Relaxed structures from a DFT study of an O vacancy near the interface of HfSiO4 on Si(001)

They can include metastable forms and reference structures, such as a clean host or a free molecule. Learned potentials proposed many of the starting structures, and made any amorphous part.

A periodic cell (H8Hf38O175Si246), relaxed in HSE06:
467
Lattice="10.8885 10.8885 0 -10.8885 10.8885 0 -1.2979 0.0441 32.6726" pbc="T T T"
O 1.193 3.942 0.097
O 3.597 6.824 0.092
O 1.191 14.826 0.102
O 3.597 17.707 0.094
O -1.638 12.32 0.167
O 9.251 12.317 0.162
Si 4.825 5.776 0.447
Si 4.825 16.661 0.448
Si 0.246 5.231 0.478
Si -5.261 10.251 0.46
Si 5.626 10.252 0.47
Si 0.245 16.117 0.477
Si -3.461 8.664 0.647
Si -2.779 13.394 0.637
Si 8.111 13.39 0.637
Si 2.552 7.93 0.736
Si 7.426 8.663 0.651
Si -0.538 11.238 0.714
Si 10.354 11.237 0.709
Si 2.553 18.815 0.734
Si 2.274 2.892 0.765
Si 2.274 13.778 0.769
Si -1.565 4.188 1.739
Si -1.566 15.077 1.744
Si -4.441 6.88 1.802
Si 6.447 6.88 1.807
Si -4.402 12.136 1.771
Si 6.488 12.136 1.774
Si 3.843 4.157 1.913
Si -7.043 9.531 1.862
Si 3.844 9.53 1.87
Si -1.705 9.581 1.904
Si 9.186 9.581 1.902
Si 3.843 15.044 1.915
Si 1.04 1.419 2.06
Si 1.105 6.734 2.073
Si 1.04 12.307 2.066
Si 1.104 17.621 2.071
Si -3.002 5.497 3.098
Si -3.002 16.387 3.104
Si -0.331 8.182 3.236
Si -8.418 10.889 3.239
Si 2.47 10.889 3.246
Si -5.695 13.579 3.16
Si 5.195 13.579 3.161
Si -0.331 19.071 3.234
Si -0.312 2.856 3.298
Si -5.764 8.156 3.29
Si 5.125 8.156 3.297
Si -3.037 10.928 3.295
Si 7.855 10.927 3.294
Si -0.313 13.746 3.304
Si 2.508 5.436 3.396
Si 2.507 16.324 3.395
Si -4.326 14.981 4.504
Si 6.564 14.982 4.502
Si -1.699 6.825 4.572
Si -4.391 9.541 4.628
Si 1.08 9.532 4.58
Si 6.501 9.543 4.63
Si -7.081 12.28 4.582
Si -1.668 12.326 4.614
Si 3.81 12.282 4.585
Si 9.223 12.327 4.61
Si -1.696 17.716 4.576
Si 1.081 20.423 4.574
Si 1.079 4.111 4.691
Si 3.821 6.835 4.709
Si 1.08 15.002 4.696
Si 3.822 17.725 4.705
Si -0.276 10.93 5.925
Si 10.615 10.931 5.92
Si -5.67 16.323 5.95
Si 5.22 16.325 5.946
Si 2.443 2.717 5.986
Si -3.012 2.782 5.962
Si -0.314 5.498 5.967
Si -3.026 8.176 5.971
Si 2.421 8.207 5.997
Si 7.867 8.18 5.974
Si -5.747 10.92 5.969
Si 5.147 10.924 5.97
Si 2.447 13.609 5.99
Si -3.015 13.669 5.966
Si -0.31 16.392 5.974
Si 2.423 19.099 5.99
Si -1.651 4.126 7.338
Si -4.359 6.806 7.349
Si 1.049 6.846 7.325
Si -7.106 9.569 7.349
Si -1.639 9.56 7.283
Si 3.787 9.572 7.346
Si 9.255 9.567 7.283
Si -9.816 12.254 7.338
Si -4.376 12.289 7.305
Si 1.075 12.255 7.338
Si 6.519 12.295 7.306
Si -7.069 14.989 7.301
Si -1.651 15.016 7.34
Si 3.826 14.995 7.303
Si -4.358 17.697 7.347
Si 1.058 17.746 7.328
Si 2.439 5.473 8.639
Si -3.009 10.912 8.64
Si 7.89 10.921 8.642
Si 2.452 16.375 8.641
Si -0.288 2.748 8.687
Si -2.998 5.467 8.725
Si -5.739 8.184 8.691
Si -0.296 8.212 8.671
Si 5.153 8.188 8.689
Si -8.465 10.915 8.723
Si 2.431 10.917 8.72
Si -5.723 13.643 8.672
Si -0.285 13.638 8.686
Si 5.177 13.653 8.675
Si -3 16.358 8.725
Si -0.288 19.114 8.675
Si -1.674 1.387 10.035
Si 1.101 4.12 10.016
Si 3.768 6.825 10.034
Si -1.638 6.859 10.046
Si -4.353 9.554 10.025
Si 6.547 9.561 10.019
Si -7.075 12.296 10.031
Si -1.676 12.266 10.02
Si 3.826 12.304 10.025
Si 1.107 15.023 10.005
Si -1.63 17.755 10.037
Si -4.373 4.103 10.078
Si -7.106 6.825 10.056
Si 1.061 9.537 10.054
Si -9.833 9.551 10.077
Si -4.386 14.989 10.062
Si -3.032 2.716 11.437
Si -5.729 5.483 11.432
Si -0.256 5.494 11.366
Si -8.468 8.18 11.431
Si -3.01 8.196 11.416
Si 2.419 8.174 11.422
Si -11.215 10.924 11.407
Si -5.71 10.931 11.373
Si -0.324 10.9 11.372
Si 5.193 10.941 11.365
Si -3.042 13.599 11.41
Si -8.407 13.674 11.384
Si 2.498 13.699 11.363
Si -5.76 16.363 11.401
Si -0.251 16.39 11.36
Si -2.994 19.093 11.407
Si 1.099 12.303 12.584
Si -1.643 15.019 12.642
Si -1.636 4.136 12.678
Si -7.059 9.57 12.712
Si 3.84 9.572 12.682
Si -9.8 12.309 12.664
Si -4.384 17.725 12.725
Si -4.365 6.84 12.794
Si 1.065 6.811 12.811
Si -1.671 9.557 12.79
Si -4.409 12.252 12.828
Si 6.484 12.251 12.846
Si -7.078 15.012 12.821
Si 3.833 15.014 12.83
Si 1.068 17.705 12.816
Si -1.677 20.462 12.812
Si 2.454 10.98 13.93
Si -0.234 13.66 13.903
Si -0.231 2.812 13.985
Si -8.447 10.946 13.997
Si -3.037 16.303 14.02
Si -2.982 5.428 14.095
Si -0.331 8.173 14.148
Si 5.184 8.246 14.083
Si -5.717 8.263 14.135
Si 2.45 5.477 14.2
Si -3.052 10.873 14.192
Si 7.817 10.867 14.235
Si -5.744 13.639 14.224
Si 2.472 16.378 14.194
Si -0.327 19.074 14.157
Si 5.156 13.637 14.252
Si -1.593 1.46 15.293
Si 1.151 9.616 15.268
Si -1.582 12.347 15.257
Si -9.74 9.575 15.383
Si 1.052 14.94 15.39
Si -1.811 17.723 15.418
Si 1.02 4.13 15.505
Si -1.705 6.804 15.523
Si -7.021 6.885 15.535
Si 3.874 6.887 15.462
Si -7.229 12.288 15.498
Si 3.657 12.262 15.494
Si -4.287 14.97 15.542
Si -4.272 4.083 15.575
Si -4.368 9.507 15.676
Si 6.465 9.467 15.689
Si -0.123 11.082 16.53
Si -11.021 11.098 16.58
Si -0.509 16.194 16.557
Si -5.242 5.901 16.696
Si 2.639 8.485 16.673
Si -5.284 16.765 16.67
Si -2.541 2.964 16.816
Si -8.152 8.537 16.804
Si 4.769 10.696 16.835
Si -6.002 10.804 16.818
Si 1.994 13.331 16.848
Si -2.534 13.86 16.765
Si -0.437 5.355 16.898
Si -3.534 7.568 16.872
Si -8.889 13.357 16.877
Si -3.58 18.421 16.882
O -1.528 15.088 17.217
O -1.551 4.175 17.296
O -9.995 12.174 17.341
O 0.888 12.16 17.301
O 3.652 9.589 17.533
O -7.054 9.656 17.52
H -0.882 10.302 17.538
H -0.895 21.234 17.605
O 1.65 7.8 17.75
O 0.299 17.068 17.66
H -5.691 16.383 18.043
H -5.628 5.553 18.085
O 5.328 11.593 18.105
O -5.557 11.718 18.111
O -2.696 12.945 18.074
O 8.166 12.913 18.113
O -8.811 8.204 18.266
O 2.351 13.857 18.336
O -8.53 13.858 18.375
O -3.251 7.581 18.495
O -3.263 18.408 18.496
Hf 0.465 6.934 19.022
Hf 0.594 18.042 19.292
O -7.754 11.536 19.63
O 3.198 11.579 19.644
Si -6.123 11.898 19.607
Si 4.82 11.916 19.594
O 3.982 7.702 19.702
O -0.86 8.463 19.701
O -11.203 11.316 19.831
O -0.343 11.317 19.771
O -0.972 19.43 19.772
Hf -2.055 1.695 19.948
O -1.163 5.807 19.931
Hf -7.696 9.415 19.864
Hf -2.058 12.584 19.917
O 1.407 9.356 20.024
Hf -9.382 12.981 19.979
Hf 1.548 13.003 19.973
O -1.067 16.756 20.018
O -0.165 3.221 20.133
O 1.862 6.155 20.095
O -6.737 7.739 20.078
Hf 3.329 9.506 20.087
O -5.836 13.348 20.233
O 5.146 13.367 20.186
O -0.092 14.143 20.165
O -6.594 15.946 20.226
O 4.371 15.954 20.244
Hf -2.629 7.308 20.347
O -9.616 9.196 20.328
O 7.526 11.234 20.319
O -3.424 11.293 20.276
O 1.964 17.123 20.29
Si -0.124 9.8 20.359
O -2.543 14.498 20.447
Hf -2.634 18.156 20.352
O -2.609 3.578 20.491
Si 3.42 6.401 20.51
O -5.709 10.539 20.463
O 5.221 10.585 20.525
Si -0.224 20.712 20.502
Si -1.226 4.346 20.709
Si -1.163 15.257 20.727
Si 3.524 17.262 20.717
Si -6.684 14.528 20.998
Si 4.288 14.523 20.988
O -8.219 14.075 21.097
O 2.753 14.067 21.061
O -3.26 9.011 21.255
O 7.587 8.953 21.29
Si -4.278 10.358 21.415
Si 6.651 10.349 21.467
O -3.821 6.241 21.645
O -3.823 17.084 21.653
O -0.432 9.819 21.944
O -9.514 11.827 21.887
O 1.399 11.871 21.896
O -1.557 1.638 22.119
O 3.531 6.829 22.05
O -7.724 9.755 22.051
O 3.157 9.801 22.118
O -1.557 12.461 22.066
O -0.619 20.774 22.06
O -0.934 4.741 22.259
O -7.277 6.58 22.297
O -1.588 7.364 22.323
O -0.942 15.605 22.305
O -1.601 18.233 22.353
O -6.015 14.788 22.492
O 4.937 14.77 22.485
O -5.149 9.221 22.567
O 5.715 9.211 22.605
O -3.981 11.429 22.643
Si -8.236 11.172 22.708
O 6.93 11.429 22.68
Si 2.656 11.244 22.762
O -7.08 12.239 22.919
O 3.838 12.273 22.946
Si -2.857 12.51 23.094
Si 8.026 12.544 23.138
Si -1.22 6.04 23.191
Hf -3.541 8.003 23.17
Hf -0.186 11.202 23.246
Si -1.231 16.911 23.225
Hf -3.551 18.843 23.191
Hf -4.317 5.045 23.314
Hf -6.764 8.19 23.313
Hf -11.079 11.262 23.312
O -3.516 13.964 23.325
Hf -4.307 15.865 23.302
O -3.557 3.088 23.389
Hf 4.136 8.157 23.365
O 5.689 6.898 23.849
O -5.144 6.955 23.87
O -2.622 5.9 24.033
O -8.808 7.978 24.027
O 2.101 7.963 24.046
O -9.051 10.884 24.094
O 1.824 10.925 24.12
O -2.648 16.783 24.055
O 0.053 6.174 24.151
Hf -6.354 13.57 24.193
Hf 4.61 13.594 24.215
O 0.04 17.06 24.183
O -1.968 11.838 24.316
O 8.909 11.866 24.363
O -3.043 9.12 24.651
O 7.841 9.095 24.654
Si 1.333 6.799 24.889
O -0.243 9.965 24.907
Si 1.338 17.695 24.884
O -5.232 12.211 25.005
O 5.67 12.184 25.028
O -0.247 20.894 24.954
O -5.253 15.238 25.147
O -5.244 4.398 25.165
O 2.43 5.644 25.213
O -6.921 9.192 25.165
O 3.95 9.231 25.188
O 2.434 16.545 25.218
O -7.9 13.993 25.335
O 3.041 14.013 25.334
Hf -9.153 9.422 25.723
Hf 1.728 9.419 25.726
Hf -2.016 10.295 25.784
Hf 8.848 10.291 25.795
Si 2.518 4.377 26.219
O 0.946 7.66 26.198
Si 2.536 15.274 26.213
O 0.954 18.557 26.196
Si -4.98 11.979 26.559
Si 5.907 11.982 26.588
Si -6.374 9.267 26.692
Si 4.501 9.288 26.715
O 1.069 4.271 26.949
O -3.45 11.54 26.891
O 7.435 11.539 26.922
O -1.072 12.05 26.948
O 1.084 15.145 26.939
O -1.072 1.157 26.963
O -5.252 8.166 27.074
O 5.622 8.177 27.076
O -5.844 10.735 27.059
O 5.04 10.745 27.104
Hf -5.17 4.43 27.219
O -9.695 10.635 27.2
O 1.167 10.622 27.195
Hf -5.175 15.298 27.205
O -5.237 13.372 27.3
O 5.646 13.39 27.296
O -1.904 9.16 27.404
O -7.294 15.485 27.439
O 3.597 15.502 27.448
O -1.916 20.047 27.413
O -7.741 9.108 27.522
O 3.134 9.113 27.541
O -3.257 4.722 27.745
O -3.264 15.605 27.731
Si -10.689 11.654 27.823
Si 0.191 11.657 27.821
O -9.77 12.893 28.405
O 1.12 12.888 28.4
Si 5.779 7.648 28.627
Si -5.1 7.651 28.628
O -5.713 17.027 28.638
O -5.707 6.143 28.652
Hf -2.497 11.974 28.66
Hf 8.403 11.972 28.679
Hf 0.594 4.087 28.793
Hf 0.594 14.975 28.778
O -1.323 3.201 28.886
Si -2.418 8.883 28.901
O -1.325 14.089 28.866
Si -2.423 19.769 28.912
Si -2.242 4.59 28.994
O -3.516 7.682 28.995
Si -2.244 15.477 28.978
O -3.526 18.571 28.997
O -0.922 5.596 29.078
O -7.364 11.724 29.072
O 3.518 11.721 29.086
O -0.924 16.484 29.064
O -11.481 11.177 29.188
O -0.605 11.187 29.184
O -3.052 10.259 29.453
O 7.843 10.258 29.474
O -5.631 14.696 29.548
O -5.995 8.563 29.592
O 4.883 8.551 29.598
Si -8.591 12.573 29.583
Si 2.29 12.573 29.587
O 5.256 14.698 29.551
O 1.611 16.592 29.648
Hf 3.68 5.033 29.713
O 1.615 5.706 29.654
Hf -7.547 9.776 29.688
Hf 3.337 9.773 29.702
Hf 3.676 15.922 29.712
O -1.097 8.499 29.829
O -3.713 12.957 29.779
O 7.173 12.959 29.779
O -1.097 19.382 29.831
O -9.283 8.779 29.934
O 1.599 8.78 29.942
O -8.486 14.186 29.889
O 2.396 14.186 29.887
O -3.163 4.54 30.334
O -3.161 15.429 30.321
Si -4.336 3.39 30.432
Hf 0.172 7.011 30.416
Si -4.333 14.279 30.428
Hf 0.169 17.893 30.412
O -9.321 11.551 30.615
O 1.554 11.555 30.619
Hf -10.706 10.092 30.753
Hf 0.17 10.097 30.753
O 3.965 5.383 31.6
O -7.042 10.259 31.582
O 3.842 10.259 31.593
O 3.962 16.267 31.601
O -0.945 6.099 31.744
O -0.946 16.979 31.74
H -4.329 8.31 31.953
H 6.551 8.309 31.954
O -4.76 14.073 31.962
O 6.122 14.067 31.965
O 0.405 8.424 32.069
O -11.927 10.783 32.072
O -1.046 10.785 32.074
O 0.408 19.304 32.064
H -9.22 13.126 32.336
H 1.667 13.123 32.34
